Relaxed structures: Fm-3m Rb2O(110) on I4/mmm Sr4As2O(001)

3 cells of Rb2O(110) on 4 of Sr4As2O(001), with [001] along [1-10]; the film is strained by +2.1% and −3.8% in the plane and +2.2% along its normal. The learned potential PET-MAD placed the film on the substrate, for up to three pairs of terminations. DFT then relaxed up to 6 Å on each side of the interface, with the rest of the substrate held and the rest of the film rigid, and the same atoms of each slab alone.

The interface (24 As, 36 O, 48 Rb and 48 Sr atoms), relaxed in r2SCAN+rVV10:
156
Lattice="4.8388 4.8388 0 -9.6777 9.6777 0 0 0 56" pbc="T T F"
Sr 0.001 0.007 7.123
Sr -4.838 4.846 7.123
Sr 0.001 4.846 7.123
Sr -4.838 9.684 7.123
As 2.415 2.415 7.656
As -2.423 7.254 7.656
As 2.416 7.254 7.656
As -2.423 12.093 7.656
O 0 4.838 9.727
O 4.839 4.838 9.727
O -4.839 9.676 9.727
O 0 9.676 9.727
Sr -0.003 2.42 9.855
Sr -2.421 4.838 9.853
Sr 2.418 4.838 9.853
Sr -4.841 7.259 9.855
Sr -0.003 7.259 9.855
Sr -7.26 9.677 9.853
Sr -2.421 9.677 9.853
Sr -4.841 12.098 9.855
As -2.419 2.419 12.112
As 2.419 2.419 12.112
As -7.258 7.258 12.112
As -2.419 7.258 12.112
Sr 0 0 12.721
Sr -4.839 4.839 12.721
Sr 0 4.839 12.721
Sr -4.839 9.678 12.721
Sr -2.419 2.419 15.224
Sr 2.419 2.419 15.224
Sr -7.258 7.258 15.224
Sr -2.419 7.258 15.224
As 0 0 15.833
As -4.839 4.839 15.833
As 0 4.839 15.833
As -4.839 9.678 15.833
O -2.419 2.419 18.048
Sr 0 2.419 18.048
O 2.419 2.419 18.048
Sr -2.419 4.839 18.048
Sr 2.419 4.839 18.048
O -7.258 7.258 18.048
Sr -4.839 7.258 18.048
O -2.419 7.258 18.048
Sr 0 7.258 18.048
Sr -7.258 9.678 18.048
Sr -2.419 9.678 18.048
Sr -4.839 12.097 18.048
As 0 0 20.263
As -4.839 4.839 20.263
As 0 4.839 20.263
As -4.839 9.678 20.263
Sr -2.419 2.419 20.872
Sr 2.419 2.419 20.872
Sr -7.258 7.258 20.872
Sr -2.419 7.258 20.872
Sr 0 0 23.375
Sr -4.839 4.839 23.375
Sr 0 4.839 23.375
Sr -4.839 9.678 23.375
As -2.419 2.419 23.984
As 2.419 2.419 23.984
As -7.258 7.258 23.984
As -2.419 7.258 23.984
O -4.828 4.828 25.923
O 4.828 4.845 25.919
Sr -4.82 7.216 26.07
Sr -7.3 9.692 26.068
O -4.835 9.68 26.128
Sr -2.369 9.662 26.076
Sr -4.855 12.145 26.077
O -0.006 4.832 26.207
Sr -0.015 2.393 26.255
Sr -2.442 4.824 26.263
Sr 2.433 4.843 26.335
Sr 0.014 7.271 26.338
As -7.255 7.272 28.246
Sr -4.826 9.691 28.523
As 2.428 7.216 28.626
As -2.544 7.409 28.552
As -7.124 11.954 28.559
Sr -0.14 4.683 29.065
Sr -9.192 9.32 29.349
Sr -5.227 5.341 29.359
Rb -0.014 7.545 31.236
Rb 2.695 4.579 31.325
O 0.016 4.875 31.312
Rb -6.087 8.458 31.602
O -0.732 10.362 31.626
Rb -3.543 10.985 31.579
O -4.164 13.778 31.62
Rb 0.505 2.205 31.688
Rb -2.61 5.551 31.685
O -4.981 9.548 33.924
Rb 0.741 5.598 33.975
Rb -2.182 8.97 33.959
Rb -5.541 12.33 33.995
Rb -1.539 3.353 34.138
Rb -4.69 6.63 34.109
Rb -7.902 9.857 34.093
O 1.32 2.937 34.24
O -1.918 6.17 34.28
Rb 0.171 1.806 36.512
Rb 2.584 4.219 36.512
Rb -3.054 5.032 36.512
O 2.184 7.042 36.515
Rb -0.641 7.445 36.512
Rb -6.28 8.258 36.512
O -1.042 10.268 36.515
Rb -3.867 10.671 36.512
O -4.268 13.493 36.515
O 1.377 3.009 38.939
Rb -1.448 3.413 38.936
Rb 0.978 5.838 38.936
O -1.849 6.235 38.939
Rb -4.674 6.639 38.936
Rb -2.248 9.064 38.936
O -5.075 9.461 38.939
Rb -7.9 9.864 38.936
Rb -5.474 12.29 38.936
Rb 0.171 1.806 41.36
Rb 2.584 4.219 41.36
Rb -3.054 5.032 41.36
O 2.184 7.042 41.363
Rb -0.641 7.445 41.36
Rb -6.28 8.258 41.36
O -1.042 10.268 41.363
Rb -3.867 10.671 41.36
O -4.268 13.493 41.363
O 1.377 3.009 43.787
Rb -1.448 3.413 43.784
Rb 0.978 5.838 43.784
O -1.849 6.235 43.787
Rb -4.674 6.639 43.784
Rb -2.248 9.064 43.784
O -5.075 9.461 43.787
Rb -7.9 9.864 43.784
Rb -5.474 12.29 43.784
Rb 0.159 1.79 46.235
Rb 2.591 4.222 46.233
Rb -3.066 5.016 46.235
Rb -0.635 7.448 46.233
Rb -6.292 8.242 46.235
Rb -3.861 10.674 46.233
O 2.177 7.039 46.424
O -1.049 10.265 46.424
O -4.275 13.491 46.424
O 1.376 3.004 48.385
O -1.85 6.23 48.385
O -5.076 9.456 48.385
Rb -1.373 3.476 48.794
Rb 0.921 5.769 48.787
Rb -4.599 6.702 48.794
Rb -2.305 8.995 48.787
Rb -7.825 9.928 48.794
Rb -5.53 12.221 48.787

The strained slab of Fm-3m Rb2O(110) alone (24 O and 48 Rb atoms), relaxed in r2SCAN+rVV10:
72
Lattice="4.8388 4.8388 0 -9.6777 9.6777 0 0 0 30.72" pbc="T T F"
Rb 0.123 1.753 6.771
Rb 2.659 4.29 6.768
Rb -3.103 4.979 6.771
Rb -0.567 7.516 6.768
Rb -6.329 8.205 6.771
Rb -3.793 10.742 6.768
O 2.197 7.053 7.126
O -1.029 10.279 7.126
O -4.255 13.505 7.126
O 1.388 3.02 9.102
O -1.838 6.246 9.102
O -5.064 9.472 9.102
Rb -1.428 3.43 9.291
Rb 0.976 5.835 9.29
Rb -4.654 6.656 9.291
Rb -2.25 9.061 9.29
Rb -7.88 9.882 9.291
Rb -5.476 12.287 9.29
Rb 0.18 1.815 11.722
Rb 2.593 4.228 11.722
Rb -3.046 5.041 11.722
O 2.192 7.05 11.725
Rb -0.633 7.454 11.722
Rb -6.272 8.267 11.722
O -1.034 10.276 11.725
Rb -3.859 10.68 11.722
O -4.26 13.502 11.725
O 1.386 3.018 14.149
Rb -1.44 3.421 14.146
Rb 0.986 5.847 14.146
O -1.84 6.244 14.149
Rb -4.665 6.647 14.146
Rb -2.239 9.073 14.146
O -5.066 9.47 14.149
Rb -7.891 9.873 14.146
Rb -5.465 12.299 14.146
Rb 0.18 1.815 16.57
Rb 2.593 4.228 16.57
Rb -3.046 5.041 16.57
O 2.192 7.05 16.573
Rb -0.633 7.454 16.57
Rb -6.272 8.267 16.57
O -1.034 10.276 16.573
Rb -3.859 10.68 16.57
O -4.26 13.502 16.573
O 1.386 3.018 18.997
Rb -1.44 3.421 18.993
Rb 0.986 5.847 18.994
O -1.84 6.244 18.997
Rb -4.665 6.647 18.993
Rb -2.239 9.073 18.994
O -5.066 9.47 18.997
Rb -7.891 9.873 18.993
Rb -5.465 12.299 18.994
Rb 0.168 1.799 21.445
Rb 2.6 4.231 21.443
Rb -3.058 5.025 21.445
Rb -0.626 7.457 21.443
Rb -6.284 8.251 21.445
Rb -3.852 10.683 21.443
O 2.185 7.048 21.634
O -1.041 10.274 21.634
O -4.267 13.5 21.634
O 1.384 3.013 23.595
O -1.841 6.238 23.595
O -5.067 9.464 23.595
Rb -1.365 3.485 24.003
Rb 0.93 5.778 23.997
Rb -4.591 6.71 24.003
Rb -2.296 9.004 23.997
Rb -7.817 9.936 24.003
Rb -5.522 12.23 23.997
